Relaxed structures from a DFT study of an adatom of In on free-standing monolayer h-BN

They can include metastable forms and reference structures, such as a clean host or a free molecule. Learned potentials proposed many of the starting structures, and made any amorphous part.

A slab (B81InN81, charge +1), relaxed in r2SCAN+rVV10:
163
Lattice="22.4948 0 0 -11.2474 19.4811 0 0 0 16" pbc="T T F"
B 7.504 0.002 6.736
B 10 0.002 6.709
B 12.496 0.002 6.711
B 14.991 0.002 6.742
N 7.5 1.444 6.732
N 9.998 1.444 6.705
N 12.497 1.444 6.707
N 14.996 1.444 6.736
B 8.751 2.166 6.715
B 11.248 2.166 6.703
B 13.744 2.166 6.717
N 6.25 3.608 6.743
N 8.749 3.608 6.713
N 11.248 3.608 6.703
N 13.746 3.608 6.714
N 16.245 3.608 6.745
B 7.502 4.331 6.726
B 9.999 4.33 6.708
B 12.496 4.33 6.707
B 14.993 4.331 6.726
N 7.499 5.772 6.728
N 9.998 5.772 6.713
N 12.497 5.772 6.713
N 14.996 5.772 6.726
N 17.495 5.772 6.749
B 6.251 6.494 6.74
B 8.749 6.493 6.724
B 11.248 6.492 6.718
B 13.746 6.493 6.722
B 16.244 6.494 6.737
N -3.75 7.936 6.748
N 6.249 7.936 6.745
N 8.749 7.936 6.737
N 11.248 7.936 6.733
N 13.747 7.936 6.734
N 16.246 7.936 6.74
B -5 8.658 6.744
B -2.5 8.659 6.747
B 0 8.659 6.748
B 5 8.658 6.75
B 7.499 8.656 6.747
B 9.998 8.654 6.745
B 12.497 8.654 6.742
B 14.996 8.656 6.742
N -4.999 10.101 6.747
N -2.5 10.101 6.74
N 0 10.101 6.739
N 2.5 10.101 6.745
B -3.749 10.822 6.742
B -1.25 10.823 6.735
B 1.25 10.823 6.738
B 3.749 10.822 6.75
N -3.75 12.266 6.742
N -1.25 12.266 6.729
N 1.25 12.266 6.733
B -2.499 12.987 6.733
B 0 12.987 6.727
B 2.499 12.987 6.74
N -2.5 14.431 6.731
N 0 14.431 6.722
N 2.5 14.431 6.738
B -3.747 15.152 6.742
B -1.249 15.152 6.722
B 1.249 15.152 6.726
N -3.749 16.596 6.742
N -1.25 16.596 6.718
N 1.25 16.596 6.721
B -2.496 17.318 6.725
B 0 17.317 6.714
B 2.497 17.318 6.731
N -2.499 18.76 6.721
N 0 18.76 6.708
N 2.499 18.76 6.726
B 0 0.02 6.804
B 2.52 0.012 6.832
B 5.01 0.005 6.782
B 17.485 0.005 6.789
B 19.975 0.012 6.836
N 0 1.445 6.804
N 2.501 1.443 6.818
N 5.001 1.444 6.779
N 17.494 1.444 6.784
N 19.994 1.443 6.821
B -1.257 2.175 6.804
B 1.257 2.175 6.802
B 3.759 2.171 6.791
B 6.256 2.168 6.75
B 16.24 2.168 6.754
B 18.736 2.171 6.794
N -1.251 3.607 6.794
N 1.251 3.607 6.793
N 3.751 3.608 6.777
N 18.744 3.608 6.779
B -2.504 4.334 6.781
B 0 4.334 6.786
B 2.504 4.334 6.78
B 5.004 4.332 6.756
B 17.491 4.332 6.757
N -2.5 5.772 6.768
N 0 5.771 6.774
N 2.501 5.772 6.769
N 5 5.772 6.75
B -3.751 6.495 6.755
B -1.251 6.496 6.765
B 1.251 6.496 6.766
B 3.752 6.495 6.757
N -1.25 7.936 6.753
N 1.25 7.936 6.755
N 3.75 7.936 6.752
B 2.5 8.659 6.75
N 5 10.101 6.755
N 7.499 10.1 6.763
N 9.998 10.099 6.767
N 12.497 10.099 6.764
N 14.996 10.1 6.755
B -6.248 10.819 6.755
B 6.248 10.82 6.764
B 8.748 10.816 6.774
B 11.248 10.815 6.778
B 13.747 10.816 6.768
N -6.249 12.265 6.764
N 3.75 12.266 6.751
N 6.25 12.265 6.774
N 8.749 12.264 6.793
N 11.248 12.263 6.803
N 13.747 12.264 6.787
B -7.496 12.981 6.779
B -4.997 12.985 6.753
B 4.998 12.985 6.764
B 7.496 12.981 6.788
B 9.997 12.975 6.808
B 12.498 12.975 6.804
N -7.499 14.429 6.787
N -5 14.431 6.756
N 5 14.431 6.767
N 7.499 14.429 6.797
N 9.998 14.428 6.827
N 12.497 14.428 6.824
B -8.742 15.14 6.801
B -6.244 15.149 6.772
B 6.244 15.149 6.782
B 8.742 15.14 6.806
B 11.248 15.128 6.839
B 3.747 15.152 6.751
N -8.746 16.594 6.799
N -6.248 16.596 6.777
N 3.749 16.596 6.75
N 6.248 16.596 6.787
N 8.746 16.594 6.804
B -9.98 17.306 6.803
B -7.485 17.317 6.793
B -4.992 17.318 6.759
B 4.992 17.318 6.768
B 7.486 17.317 6.8
B 9.98 17.306 6.805
N -7.497 18.761 6.812
N -4.997 18.761 6.76
N 4.998 18.761 6.767
N 7.497 18.761 6.818
N 11.248 16.597 6.876
N -9.999 18.758 6.873
N 10 18.758 6.875
In 11.25 18.038 9.297

A slab (B81InN81, net moment 1 μB), relaxed in r2SCAN+rVV10:
163
Lattice="22.4948 0 0 -11.2474 19.4811 0 0 0 16" pbc="T T F"
B 0.006 0.007 6.525
B 2.502 0.002 6.502
B 5 0.001 6.51
B 7.499 0 6.524
B 9.998 0 6.534
B 12.497 0 6.537
B 14.996 0 6.53
B 17.494 0 6.522
B 19.989 0.003 6.528
N 0.001 1.446 6.474
N 2.5 1.443 6.487
N 4.999 1.443 6.5
N 7.499 1.443 6.518
N 9.998 1.443 6.537
N 12.497 1.443 6.546
N 14.997 1.443 6.545
N 17.496 1.443 6.537
N 19.996 1.443 6.528
B -1.248 2.166 6.505
B 1.251 2.166 6.48
B 3.75 2.165 6.49
B 6.249 2.165 6.506
B 8.748 2.165 6.527
B 11.247 2.164 6.545
B 16.246 2.165 6.547
B 18.744 2.166 6.535
N -1.25 3.608 6.506
N 1.25 3.608 6.481
N 3.75 3.608 6.483
N 6.249 3.608 6.5
N 8.748 3.608 6.525
N 11.248 3.607 6.549
N 18.746 3.607 6.538
B -2.499 4.329 6.526
B 0.001 4.329 6.496
B 2.5 4.33 6.483
B 4.999 4.329 6.49
B 7.499 4.329 6.511
B 9.998 4.329 6.538
N -2.499 5.772 6.531
N 0 5.772 6.501
N 2.5 5.772 6.484
N 4.999 5.772 6.488
N 7.499 5.772 6.509
N 9.998 5.772 6.537
B -3.749 6.494 6.546
B -1.249 6.494 6.518
B 1.25 6.494 6.493
B 3.749 6.494 6.486
B 6.249 6.494 6.497
B 8.748 6.494 6.521
B 11.247 6.494 6.549
N -3.749 7.937 6.549
N -1.25 7.937 6.522
N 1.25 7.937 6.497
N 3.749 7.937 6.486
N 6.249 7.937 6.494
N 8.748 7.937 6.518
N 11.247 7.937 6.547
B -2.499 8.658 6.537
B 0 8.658 6.51
B 2.5 8.658 6.491
B 4.999 8.658 6.488
B 7.498 8.658 6.504
B 9.998 8.658 6.531
N -2.499 10.101 6.539
N 0 10.101 6.512
N 2.499 10.101 6.491
N 4.999 10.101 6.486
N 7.498 10.101 6.499
N 9.998 10.101 6.526
B -1.25 10.823 6.527
B 1.25 10.823 6.502
B 3.749 10.823 6.487
B 6.249 10.822 6.489
B 8.748 10.822 6.509
B 11.247 10.822 6.538
N -3.749 12.266 6.549
N -1.25 12.266 6.528
N 1.25 12.266 6.503
N 3.749 12.266 6.485
N 6.248 12.265 6.484
N 8.748 12.265 6.502
N 11.247 12.265 6.533
B -2.499 12.987 6.539
B 0 12.987 6.516
B 2.499 12.987 6.495
B 4.999 12.987 6.483
B 7.498 12.987 6.489
B 9.997 12.986 6.515
B 12.497 12.986 6.542
N -7.499 14.43 6.547
N -4.999 14.43 6.548
N -2.499 14.43 6.538
N 0 14.43 6.519
N 2.499 14.43 6.498
N 4.999 14.43 6.483
N 7.498 14.429 6.481
N 9.998 14.43 6.509
N 12.497 14.43 6.537
B 8.747 15.15 6.487
B 11.247 15.149 6.526
B -8.748 15.151 6.538
B -6.248 15.152 6.544
B -3.749 15.152 6.541
B -1.25 15.152 6.53
B 1.25 15.152 6.511
B 3.749 15.152 6.493
B 6.249 15.151 6.483
N -8.748 16.595 6.527
N -6.249 16.595 6.533
N -3.749 16.595 6.536
N -1.25 16.595 6.531
N 1.25 16.595 6.518
N 3.749 16.595 6.502
N 6.248 16.595 6.488
N 8.746 16.593 6.474
N 11.248 16.594 6.53
B -9.996 17.316 6.522
B -7.497 17.317 6.524
B -4.998 17.317 6.531
B -2.499 17.316 6.533
B 0 17.316 6.528
B 2.499 17.316 6.516
B 4.999 17.316 6.502
B 7.497 17.314 6.494
B 9.994 17.308 6.528
N -9.996 18.759 6.51
N -7.498 18.76 6.51
N -4.998 18.76 6.521
N -2.499 18.759 6.531
N 0 18.759 6.534
N 2.5 18.759 6.528
N 4.999 18.759 6.516
N 7.498 18.759 6.515
B 13.747 2.165 6.551
N 13.747 3.607 6.561
N 16.246 3.607 6.557
B 12.497 4.329 6.557
B 14.996 4.329 6.563
B 17.496 4.329 6.551
N 12.497 5.772 6.56
N 14.997 5.772 6.567
N 17.496 5.772 6.556
B 13.747 6.494 6.565
B 16.246 6.494 6.564
N 13.747 7.937 6.565
N 16.246 7.937 6.566
B -4.999 8.658 6.559
B 12.497 8.658 6.556
B 14.997 8.658 6.567
N -4.999 10.101 6.56
N 12.497 10.101 6.553
N 14.997 10.101 6.565
B -6.249 10.823 6.563
B -3.749 10.823 6.55
B 13.747 10.822 6.558
N -6.249 12.266 6.559
N 13.747 12.266 6.554
B -7.498 12.987 6.555
B -4.999 12.987 6.553
N 9.998 18.759 6.564
In 10.284 18.609 9.526

A slab (B81InN81, charge +1), relaxed in HSE06:
163
Lattice="22.4557 0 0 -11.2278 19.4472 0 0 0 16" pbc="T T F"
B 0 0.018 0.025
B 2.514 0.011 0.05
B 5.001 0.005 0.026
B 7.491 0.003 0.024
B 9.982 0.002 0.029
B 12.474 0.002 0.028
B 14.965 0.003 0.023
B 17.455 0.005 0.024
B 19.942 0.011 0.049
N 0 1.442 0.017
N 2.497 1.441 0.035
N 4.992 1.442 0.028
N 7.487 1.441 0.028
N 9.981 1.441 0.032
N 12.475 1.441 0.031
N 14.969 1.441 0.027
N 17.464 1.442 0.027
N 19.959 1.441 0.034
B -1.254 2.171 0.015
B 1.254 2.171 0.016
B 3.752 2.167 0.025
B 6.244 2.165 0.027
B 8.736 2.163 0.031
B 11.228 2.162 0.033
B 13.72 2.163 0.029
B 16.212 2.164 0.025
B 18.704 2.167 0.023
N -1.248 3.601 0.01
N 1.249 3.601 0.011
N 3.744 3.602 0.02
N 6.239 3.602 0.027
N 8.734 3.602 0.033
N 11.228 3.602 0.036
N 13.722 3.602 0.032
N 16.217 3.602 0.026
N 18.712 3.602 0.019
B -2.499 4.326 0.013
B 0 4.326 0.008
B 2.5 4.326 0.014
B 4.995 4.325 0.021
B 7.489 4.323 0.029
B 9.982 4.322 0.034
B 12.474 4.322 0.034
B 14.967 4.323 0.028
B 17.461 4.325 0.021
N -2.496 5.762 0.015
N 0 5.761 0.011
N 2.496 5.762 0.015
N 4.991 5.762 0.021
N 7.486 5.762 0.029
N 9.981 5.762 0.035
N 12.475 5.762 0.035
N 14.97 5.762 0.029
N 17.465 5.762 0.022
B -3.745 6.484 0.019
B -1.248 6.484 0.014
B 1.249 6.484 0.014
B 3.745 6.484 0.018
B 6.24 6.483 0.024
B 8.734 6.482 0.031
B 11.228 6.481 0.034
B 13.722 6.482 0.031
B 16.216 6.483 0.025
N -3.743 7.922 0.021
N -1.248 7.922 0.02
N 1.248 7.922 0.019
N 3.743 7.923 0.02
N 6.238 7.923 0.023
N 8.733 7.922 0.029
N 11.228 7.922 0.032
N 13.723 7.922 0.029
N 16.217 7.922 0.025
B -4.991 8.643 0.022
B -2.496 8.644 0.022
B 0 8.644 0.021
B 2.496 8.644 0.02
B 4.991 8.643 0.02
B 7.486 8.641 0.024
B 9.981 8.639 0.029
B 12.475 8.639 0.029
B 14.97 8.641 0.025
N -4.991 10.083 0.022
N -2.495 10.083 0.025
N 0 10.083 0.026
N 2.496 10.083 0.023
N 4.991 10.083 0.02
N 7.486 10.083 0.021
N 9.981 10.082 0.027
N 12.475 10.082 0.027
N 14.97 10.083 0.023
B -6.237 10.801 0.02
B -3.742 10.803 0.022
B -1.247 10.804 0.027
B 1.248 10.804 0.026
B 3.743 10.803 0.02
B 6.238 10.801 0.018
B 8.733 10.798 0.021
B 11.228 10.796 0.026
B 13.723 10.798 0.022
N -6.238 12.244 0.017
N -3.743 12.245 0.022
N -1.248 12.245 0.03
N 1.248 12.245 0.028
N 3.744 12.245 0.019
N 6.239 12.244 0.015
N 8.733 12.243 0.019
N 11.228 12.242 0.028
N 13.723 12.243 0.02
B -7.483 12.958 0.015
B -4.989 12.963 0.016
B -2.494 12.964 0.025
B 0 12.965 0.029
B 2.495 12.964 0.023
B 4.989 12.963 0.014
B 7.484 12.959 0.014
B 9.979 12.953 0.025
B 12.477 12.953 0.025
N -7.486 14.405 0.012
N -4.991 14.406 0.014
N -2.496 14.406 0.024
N 0 14.406 0.029
N 2.496 14.406 0.022
N 4.991 14.406 0.012
N 7.486 14.405 0.012
N 9.981 14.404 0.036
N 12.475 14.404 0.036
B -8.727 15.115 0.017
B -6.233 15.123 0.01
B -3.74 15.125 0.018
B -1.247 15.126 0.027
B 1.247 15.126 0.026
B 3.74 15.125 0.016
B 6.234 15.123 0.009
B 8.728 15.115 0.017
N -8.731 16.565 0.018
N -6.237 16.567 0.013
N -3.743 16.567 0.02
N -1.247 16.567 0.027
N 1.248 16.567 0.026
N 3.743 16.567 0.018
N 6.238 16.567 0.012
N 8.732 16.565 0.019
B -9.964 17.277 0.026
B -7.473 17.287 0.017
B -4.984 17.288 0.017
B -2.492 17.288 0.024
B 0 17.287 0.027
B 2.492 17.288 0.022
B 4.984 17.288 0.015
B 7.474 17.287 0.017
B 9.965 17.277 0.026
N -7.484 18.728 0.035
N -4.989 18.728 0.022
N -2.494 18.728 0.026
N 0 18.728 0.029
N 2.495 18.728 0.025
N 4.989 18.728 0.02
N 7.484 18.728 0.035
B 11.228 15.104 0.05
N 11.228 16.568 0.096
N -9.982 18.726 0.096
N 9.982 18.726 0.094
In 11.231 18.009 2.589

A slab (B81InN81, net moment 1 μB), relaxed in HSE06:
163
Lattice="22.4557 0 0 -11.2278 19.4472 0 0 0 16" pbc="T T F"
N 8.733 3.601 6.248
N 11.228 3.601 6.246
B 9.981 4.321 6.24
N 7.486 5.762 6.247
N 9.981 5.762 6.233
N 12.476 5.762 6.24
B 8.733 6.482 6.239
B 11.228 6.482 6.235
B 13.723 6.482 6.247
N 8.733 7.923 6.245
N 11.228 7.923 6.24
N 13.723 7.923 6.243
B -4.99 8.643 6.25
B 12.476 8.643 6.248
B 14.971 8.643 6.248
N -4.99 10.083 6.243
N -2.495 10.083 6.235
N 0 10.083 6.237
N 2.496 10.084 6.249
B -3.742 10.804 6.239
B -1.247 10.804 6.232
B 1.248 10.804 6.239
N -3.742 12.244 6.243
N -1.247 12.244 6.228
N 1.248 12.244 6.237
B -2.495 12.965 6.238
B 0.001 12.965 6.233
N -2.495 14.405 6.248
N 0.001 14.405 6.24
B -1.247 15.125 6.247
B 4.991 0 6.336
B 7.486 0 6.288
B 9.981 0 6.266
B 12.476 0 6.281
B 14.97 0 6.327
N 4.991 1.44 6.325
N 7.486 1.44 6.279
N 9.981 1.44 6.259
N 12.476 1.44 6.275
N 14.971 1.441 6.321
B 3.743 2.161 6.339
B 6.238 2.161 6.293
B 8.733 2.161 6.26
B 11.228 2.161 6.259
B 13.723 2.161 6.29
B 16.218 2.161 6.339
N 1.248 3.602 6.346
N 3.743 3.601 6.318
N 6.238 3.601 6.278
N 13.723 3.601 6.274
N 16.218 3.601 6.317
B -2.494 4.322 6.344
B 0.001 4.322 6.342
B 2.496 4.322 6.322
B 4.99 4.321 6.289
B 7.485 4.321 6.256
B 12.476 4.321 6.251
B 14.971 4.322 6.284
B 17.466 4.322 6.321
N -2.495 5.762 6.309
N 0 5.762 6.311
N 2.496 5.762 6.298
N 4.991 5.762 6.274
N 14.971 5.762 6.263
N 17.466 5.762 6.291
B -3.742 6.482 6.286
B -1.247 6.482 6.295
B 1.248 6.482 6.292
B 3.743 6.482 6.279
B 6.238 6.482 6.258
B 16.218 6.482 6.267
N -3.742 7.922 6.259
N -1.247 7.923 6.265
N 1.248 7.923 6.267
N 3.743 7.923 6.265
N 6.238 7.923 6.256
N 16.218 7.923 6.251
B -2.494 8.643 6.252
B 0.001 8.643 6.255
B 2.496 8.643 6.26
B 4.991 8.643 6.261
B 7.486 8.643 6.256
B 9.981 8.643 6.251
N 4.991 10.084 6.263
N 7.486 10.084 6.271
N 9.981 10.084 6.273
N 12.476 10.084 6.268
N 14.971 10.084 6.256
B -6.237 10.804 6.257
B 3.743 10.804 6.258
B 6.238 10.804 6.276
B 8.733 10.804 6.285
B 11.228 10.804 6.286
B 13.723 10.804 6.275
N -6.237 12.244 6.273
N 3.743 12.244 6.264
N 6.238 12.244 6.294
N 8.733 12.244 6.314
N 11.228 12.244 6.32
N 13.723 12.244 6.304
B -7.485 12.964 6.303
B -4.99 12.965 6.267
B 2.496 12.965 6.254
B 4.991 12.965 6.288
B 7.486 12.964 6.318
B 9.981 12.964 6.335
B 12.476 12.964 6.331
N -7.485 14.405 6.331
N -4.99 14.405 6.284
N 2.496 14.405 6.265
N 4.991 14.405 6.307
N 7.486 14.405 6.342
B -6.237 15.125 6.318
B -3.742 15.125 6.272
B 1.248 15.125 6.257
B 3.743 15.125 6.295
B 6.238 15.125 6.338
N -6.237 16.566 6.334
N -3.742 16.566 6.283
N -1.247 16.566 6.257
N 1.248 16.566 6.269
N 3.743 16.566 6.311
B -4.989 17.286 6.311
B -2.495 17.286 6.271
B 0.001 17.286 6.264
B 2.496 17.286 6.294
B 4.99 17.286 6.344
N -4.99 18.727 6.313
N -2.495 18.727 6.273
N 0.001 18.727 6.268
N 2.496 18.727 6.301
B 0.004 0.004 6.437
B 2.497 0.001 6.39
B 17.464 0 6.383
B 19.957 0.002 6.432
N 0.001 1.442 6.393
N 2.496 1.441 6.371
N 17.466 1.441 6.376
N 19.961 1.441 6.413
B -1.246 2.162 6.394
B 1.249 2.162 6.372
B 18.712 2.162 6.383
N -1.247 3.601 6.363
N 18.713 3.601 6.353
N 9.981 14.405 6.368
N 12.476 14.405 6.366
B -8.732 15.125 6.363
B 8.733 15.124 6.369
B 11.228 15.123 6.388
N -8.732 16.566 6.386
N 6.238 16.566 6.36
N 8.732 16.565 6.39
N 11.229 16.565 6.422
B -9.979 17.286 6.413
B -7.484 17.286 6.365
B 7.485 17.284 6.392
B 9.979 17.281 6.436
N -9.979 18.727 6.423
N -7.484 18.727 6.369
N 4.99 18.727 6.355
N 7.485 18.727 6.412
N 9.981 18.727 6.476
In 10.207 18.6 9.772

A slab (B81InN81, charge -1, net moment 2 μB), relaxed in r2SCAN+rVV10:
163
Lattice="22.4948 0 0 -11.2474 19.4811 0 0 0 16" pbc="T T F"
N 0 1.446 6.423
N 19.995 1.446 6.419
B -1.25 2.161 6.444
B 8.748 15.157 6.447
B 11.247 15.157 6.448
N 8.746 16.593 6.411
N 11.249 16.593 6.413
B -10.001 17.318 6.438
B 7.501 17.318 6.434
N -9.995 18.758 6.419
N 7.495 18.758 6.414
B 0.001 0 6.465
B 4.994 -0.002 6.519
B 15.001 -0.002 6.512
B 19.994 0 6.462
N 2.499 1.443 6.471
N 4.998 1.442 6.526
N 14.997 1.442 6.518
N 17.496 1.443 6.463
B 1.245 2.161 6.461
B 3.744 2.161 6.512
B 13.75 2.162 6.548
B 16.252 2.161 6.504
B 18.75 2.161 6.455
N -1.25 3.609 6.465
N 1.25 3.608 6.485
N 3.749 3.607 6.528
N 16.247 3.607 6.519
N 18.746 3.608 6.479
B -2.498 4.325 6.493
B -0.002 4.325 6.496
B 2.496 4.326 6.522
B 15 4.327 6.547
B 17.499 4.326 6.514
N -2.499 5.773 6.523
N 0 5.773 6.526
N 2.499 5.772 6.545
N 17.496 5.772 6.537
B -3.748 6.491 6.543
B -1.25 6.491 6.539
B 1.248 6.491 6.548
B 8.748 10.827 6.544
B 11.247 10.826 6.543
N 6.248 12.266 6.533
N 8.748 12.266 6.513
N 11.248 12.266 6.513
N 13.747 12.266 6.532
B -7.499 12.99 6.538
B 5 12.99 6.539
B 7.499 12.992 6.508
B 9.998 12.993 6.498
B 12.496 12.992 6.508
N -7.498 14.43 6.517
N 4.998 14.43 6.516
N 7.497 14.43 6.47
N 9.998 14.43 6.457
N 12.498 14.43 6.471
B -8.75 15.155 6.486
B -6.251 15.153 6.534
B 3.751 15.153 6.532
B 6.251 15.155 6.484
N -8.747 16.594 6.458
N -6.248 16.594 6.521
N 3.749 16.594 6.517
N 6.247 16.594 6.454
B -7.502 17.317 6.491
B -5.002 17.316 6.544
B 2.502 17.316 6.54
B 5.003 17.317 6.486
B 9.998 17.315 6.458
N -7.498 18.759 6.481
N -4.999 18.759 6.542
N 2.499 18.759 6.536
N 4.998 18.759 6.474
N 9.998 18.759 6.46
B -8.753 19.479 6.459
B 6.253 19.479 6.452
B 7.496 -0.002 6.563
B 9.998 -0.001 6.578
B 12.499 -0.002 6.559
N 7.498 1.442 6.567
N 9.998 1.442 6.581
N 12.497 1.442 6.562
B 6.245 2.162 6.555
B 8.747 2.163 6.581
B 11.249 2.163 6.578
N 6.248 3.607 6.566
N 8.748 3.607 6.586
N 11.248 3.607 6.583
N 13.747 3.607 6.558
B 4.995 4.327 6.556
B 7.496 4.328 6.582
B 9.998 4.328 6.589
B 12.499 4.328 6.576
N 4.998 5.772 6.569
N 7.498 5.772 6.586
N 9.998 5.772 6.59
N 12.497 5.772 6.58
N 14.997 5.772 6.56
B 3.747 6.492 6.565
B 6.247 6.493 6.581
B 8.747 6.494 6.589
B 11.248 6.494 6.586
B 13.748 6.493 6.574
B 16.248 6.492 6.557
N -3.749 7.937 6.564
N -1.25 7.937 6.564
N 1.249 7.937 6.569
N 3.749 7.937 6.576
N 6.248 7.937 6.58
N 8.748 7.937 6.582
N 11.248 7.937 6.579
N 13.747 7.937 6.574
N 16.247 7.937 6.568
B -4.998 8.657 6.572
B -2.499 8.657 6.573
B 0 8.657 6.576
B 2.498 8.657 6.578
B 4.998 8.658 6.578
B 7.498 8.66 6.576
B 9.998 8.66 6.574
B 12.498 8.66 6.572
B 14.997 8.658 6.572
N -4.999 10.101 6.578
N -2.499 10.101 6.586
N 0 10.101 6.588
N 2.499 10.101 6.582
N 4.998 10.101 6.571
N 7.498 10.102 6.56
N 9.998 10.102 6.554
N 12.497 10.102 6.557
N 14.997 10.101 6.566
B -6.249 10.824 6.57
B -3.749 10.823 6.584
B -1.25 10.822 6.591
B 1.25 10.823 6.587
B 3.749 10.824 6.574
B 6.249 10.825 6.557
B 13.747 10.825 6.554
N -6.248 12.266 6.56
N -3.749 12.266 6.584
N -1.25 12.266 6.594
N 1.249 12.266 6.586
N 3.749 12.266 6.563
B -5 12.988 6.57
B -2.5 12.987 6.59
B 0 12.987 6.591
B 2.5 12.988 6.571
N -4.999 14.43 6.56
N -2.499 14.43 6.586
N 0 14.43 6.586
N 2.499 14.43 6.559
B -3.75 15.152 6.572
B -1.25 15.152 6.586
B 1.251 15.152 6.571
N -3.749 16.594 6.565
N -1.25 16.594 6.581
N 1.25 16.594 6.563
B -2.5 17.316 6.576
B 0.001 17.316 6.574
N -2.5 18.759 6.574
N 0 18.759 6.572
In 9.994 18.748 9.589

A slab (B81InN81, charge -1, net moment 2 μB), relaxed in HSE06:
163
Lattice="22.4557 0 0 -11.2278 19.4472 0 0 0 16" pbc="T T F"
B 0 0 6.291
B 4.986 -0.002 6.294
B 7.483 -0.001 6.312
B 9.98 -0.001 6.322
B 12.477 -0.001 6.323
B 14.974 -0.002 6.31
B 17.47 -0.002 6.285
B 19.961 0 6.296
N 0 1.442 6.252
N 2.495 1.44 6.269
N 4.99 1.44 6.29
N 7.485 1.44 6.308
N 9.98 1.44 6.319
N 12.476 1.44 6.322
N 14.971 1.44 6.311
N 17.466 1.44 6.287
N 19.96 1.442 6.259
B -1.248 2.157 6.273
B 1.244 2.157 6.27
B 3.738 2.158 6.286
B 6.235 2.159 6.302
B 8.732 2.159 6.316
B 11.229 2.159 6.323
B 13.726 2.159 6.321
B 16.223 2.158 6.308
B 18.717 2.157 6.283
N -1.248 3.602 6.277
N 1.247 3.602 6.276
N 3.742 3.601 6.289
N 6.237 3.601 6.303
N 8.733 3.601 6.315
N 11.228 3.601 6.324
N 13.723 3.601 6.324
N 16.219 3.601 6.313
N 18.713 3.602 6.292
B -2.494 4.318 6.298
B -0.001 4.318 6.289
B 2.492 4.319 6.292
B 4.987 4.32 6.301
B 7.484 4.32 6.312
B 9.98 4.321 6.323
B 12.477 4.32 6.328
B 14.973 4.32 6.325
B 17.469 4.319 6.313
N -2.495 5.763 6.31
N 0 5.763 6.302
N 2.495 5.762 6.301
N 4.99 5.762 6.307
N 7.485 5.762 6.315
N 9.98 5.762 6.325
N 12.476 5.762 6.331
N 14.971 5.762 6.331
N 17.466 5.762 6.323
B -3.741 6.48 6.324
B -1.248 6.48 6.314
B 1.246 6.48 6.309
B 3.741 6.481 6.31
B 6.236 6.482 6.315
B 8.732 6.483 6.323
B 11.228 6.483 6.331
B 13.724 6.482 6.336
B 16.22 6.481 6.333
N -3.742 7.923 6.333
N -1.248 7.923 6.325
N 1.247 7.923 6.319
N 3.742 7.923 6.317
N 6.237 7.923 6.319
N 8.733 7.923 6.325
N 11.228 7.923 6.332
N 13.723 7.923 6.338
N 16.219 7.923 6.338
B -4.989 8.643 6.34
B -2.495 8.642 6.334
B 0 8.642 6.327
B 2.494 8.643 6.323
B 4.989 8.644 6.322
B 7.485 8.645 6.324
B 9.98 8.645 6.33
B 12.476 8.645 6.337
B 14.971 8.644 6.341
N -4.99 10.084 6.342
N -2.495 10.084 6.338
N 0 10.084 6.333
N 2.495 10.084 6.328
N 4.99 10.084 6.324
N 7.485 10.084 6.323
N 9.98 10.084 6.327
N 12.476 10.084 6.334
N 14.971 10.084 6.34
B -6.238 10.805 6.341
B -3.742 10.804 6.342
B -1.248 10.804 6.338
B 1.247 10.804 6.333
B 3.743 10.805 6.328
B 6.238 10.806 6.324
B 8.733 10.807 6.323
B 11.228 10.807 6.328
B 13.723 10.806 6.336
N -6.237 12.244 6.336
N -3.742 12.244 6.34
N -1.248 12.244 6.339
N 1.247 12.244 6.334
N 3.742 12.244 6.327
N 6.237 12.245 6.319
N 8.733 12.245 6.314
N 11.228 12.245 6.317
N 13.723 12.245 6.326
B -7.486 12.967 6.328
B -4.991 12.965 6.336
B -2.495 12.965 6.339
B 0 12.965 6.337
B 2.496 12.965 6.331
B 4.991 12.967 6.322
B 7.486 12.969 6.313
B 9.98 12.97 6.312
B 12.475 12.969 6.317
N -7.485 14.405 6.315
N -4.99 14.405 6.328
N -2.495 14.405 6.335
N 0 14.405 6.335
N 2.495 14.405 6.328
N 4.99 14.405 6.314
N 7.485 14.405 6.296
N 9.98 14.405 6.29
N 12.476 14.405 6.296
B -8.735 15.128 6.302
B -6.24 15.127 6.318
B -3.744 15.126 6.33
B -1.248 15.125 6.334
B 1.248 15.126 6.332
B 3.745 15.127 6.32
B 6.24 15.128 6.304
B 8.734 15.13 6.288
B 11.227 15.13 6.287
N -8.732 16.566 6.281
N -6.237 16.566 6.306
N -3.742 16.565 6.322
N -1.248 16.565 6.329
N 1.247 16.565 6.327
N 3.742 16.566 6.313
N 6.237 16.566 6.287
N 8.732 16.565 6.264
N 11.229 16.565 6.262
B -9.983 17.288 6.275
B -7.489 17.287 6.293
B -4.993 17.286 6.312
B -2.496 17.286 6.325
B 0.001 17.286 6.328
B 2.497 17.286 6.321
B 4.994 17.287 6.302
B 7.488 17.288 6.281
B 9.98 17.286 6.298
N -9.979 18.726 6.254
N -7.485 18.726 6.279
N -4.99 18.726 6.304
N -2.495 18.726 6.319
N 0 18.726 6.324
N 2.495 18.726 6.317
N 4.99 18.726 6.293
N 7.484 18.726 6.263
N 9.98 18.727 6.296
B -8.737 19.445 6.271
In 9.987 18.734 9.748
